Relaxed structures from a DFT study of these cases:
- the sublimation Al2(dmae)2(Me)4(s) → Al2(dmae)2(Me)4(g); molecular crystal, 4 formula units per primitive cell, hypothetical packing copied from the In analogue
- the sublimation 1/2 Al2(dmae)2(Me)4(s) → AlC6H16NO(g); molecular crystal, 4 formula units per primitive cell, hypothetical packing copied from the In analogue
- gaseous Al2(dmae)2(Me)4 in the saturated vapor over solid Al2(dmae)2(Me)4; molecular crystal, 4 formula units per primitive cell, hypothetical packing copied from the In analogue
- gaseous AlC6H16NO in the saturated vapor over solid Al2(dmae)2(Me)4; molecular crystal, 4 formula units per primitive cell, hypothetical packing copied from the In analogue
- gaseous AlC6H16NO, the monomer of Al2(dmae)2(Me)4; 4 formula units per primitive cell, hypothetical packing copied from the In analogue

They can include metastable forms, forms that only their symmetry keeps from distorting, and reference structures, such as a clean host or a free molecule. Many lattices were held, and may come from another functional.

The crystal (AlC6H16NO), relaxed in rev-vdW-DF2 with the lattice free:
{"group": "Pccn", "cell": {"a": 11.41, "b": 14.743, "c": 10.106}, "sites": [["Al", "8e", 0.0696, 0.5352, 0.1177], ["C", "8e", 0.0705, 0.2031, 0.3763], ["C", "8e", 0.0711, 0.046, 0.7756], ["C", "8e", 0.0791, 0.7142, 0.2931], ["C", "8e", 0.0923, 0.1222, 0.1689], ["C", "8e", 0.1379, 0.135, 0.4602], ["C", "8e", 0.2172, 0.5989, 0.0665], ["H", "8e", 0.0034, 0.2371, 0.4372], ["H", "8e", 0.0157, 0.5747, 0.6997], ["H", "8e", 0.0366, 0.7266, 0.8404], ["H", "8e", 0.0448, 0.0907, 0.0864], ["H", "8e", 0.1041, 0.0122, 0.8659], ["H", "8e", 0.1282, 0.6758, 0.3683], ["H", "8e", 0.1291, 0.2437, 0.8358], ["H", "8e", 0.1298, 0.1044, 0.7575], ["H", "8e", 0.1405, 0.7392, 0.2177], ["H", "8e", 0.1443, 0.18, 0.1301], ["H", "8e", 0.1524, 0.0716, 0.2111], ["H", "8e", 0.1623, 0.1668, 0.5555], ["H", "8e", 0.2021, 0.6647, 0.0165], ["H", "8e", 0.2202, 0.1133, 0.4114], ["H", "8e", 0.2249, 0.6127, 0.652], ["H", "8e", 0.2317, 0.5568, 0.4966], ["N", "8e", 0.0083, 0.1542, 0.2697], ["O", "8e", 0.0642, 0.0594, 0.482]]}

A free molecule (2 Al, 12 C, 32 H, 2 N and 2 O atoms), relaxed in rev-vdW-DF2:
50
pbc="F F F"
H 1.77 0.211 -2.622
H 0.156 -0.384 -3.085
H -1.77 -0.211 2.622
H -0.156 0.384 3.085
H 4.095 -1.705 -1.957
H 4.041 -1.627 -0.163
H 3.294 -0.33 -1.118
H 1.525 -4.138 -0.873
H 2.943 -3.728 0.129
H 3.145 -3.986 -1.636
H -4.095 1.705 1.957
H -4.041 1.627 0.163
H -3.294 0.33 1.118
H -1.525 4.138 0.873
H -2.943 3.728 -0.129
H -3.145 3.986 1.636
H 0.588 -2.612 -2.292
H 2.066 -2.163 -3.204
H -0.588 2.612 2.292
H -2.066 2.163 3.204
H 2.783 0.04 1.591
H 2.945 -1.704 1.882
H 1.792 -0.758 2.817
H -1.211 -2.637 1.366
H 0.141 -3.725 1.04
H -0.876 -3.139 -0.29
H -2.783 -0.04 -1.591
H -2.945 1.704 -1.882
H -1.792 0.758 -2.817
H 1.211 2.637 -1.366
H -0.141 3.725 -1.04
H 0.876 3.139 0.29
O 0.479 -0.17 -1.044
O -0.479 0.17 1.044
C 0.96 -0.487 -2.335
C -0.96 0.487 2.335
C 3.482 -1.411 -1.081
C 2.471 -3.583 -0.854
C -3.482 1.411 1.081
C -2.471 3.583 0.854
C 1.453 -1.93 -2.308
C -1.453 1.93 2.308
C 2.211 -0.882 1.802
C -0.388 -2.836 0.655
C -2.211 0.882 -1.802
C 0.388 2.836 -0.655
N 2.208 -2.152 -1.06
N -2.208 2.152 1.06
Al 0.761 -1.219 0.479
Al -0.761 1.219 -0.479

A free molecule (1 Al, 6 C, 16 H, 1 N and 1 O atoms), relaxed in rev-vdW-DF2:
25
pbc="F F F"
H -2.623 -0.439 -1.097
H -2.345 -2.152 -0.721
H -0.283 1.329 -2.479
H 0.192 2.196 -0.976
H -1.413 1.43 -1.085
H 2.055 -0.931 -0.728
H 2.175 0.851 -0.744
H 1.778 -0.026 -2.257
H 0.033 -1.99 -1.008
H -0.638 -1.082 -2.404
H -1.132 2.396 1.494
H 0.615 2.338 1.827
H -0.534 1.763 3.034
H 0.871 -1.55 3.008
H 2.141 -0.78 2.053
H 1.271 -2.195 1.416
O -1.761 -0.81 0.758
C -1.918 -1.137 -0.596
C -0.36 1.335 -1.376
C 1.638 -0.013 -1.161
C -0.552 -1.103 -1.301
C -0.334 1.785 1.948
C 1.146 -1.254 1.98
N 0.207 0.088 -0.813
Al -0.23 -0.05 1.227
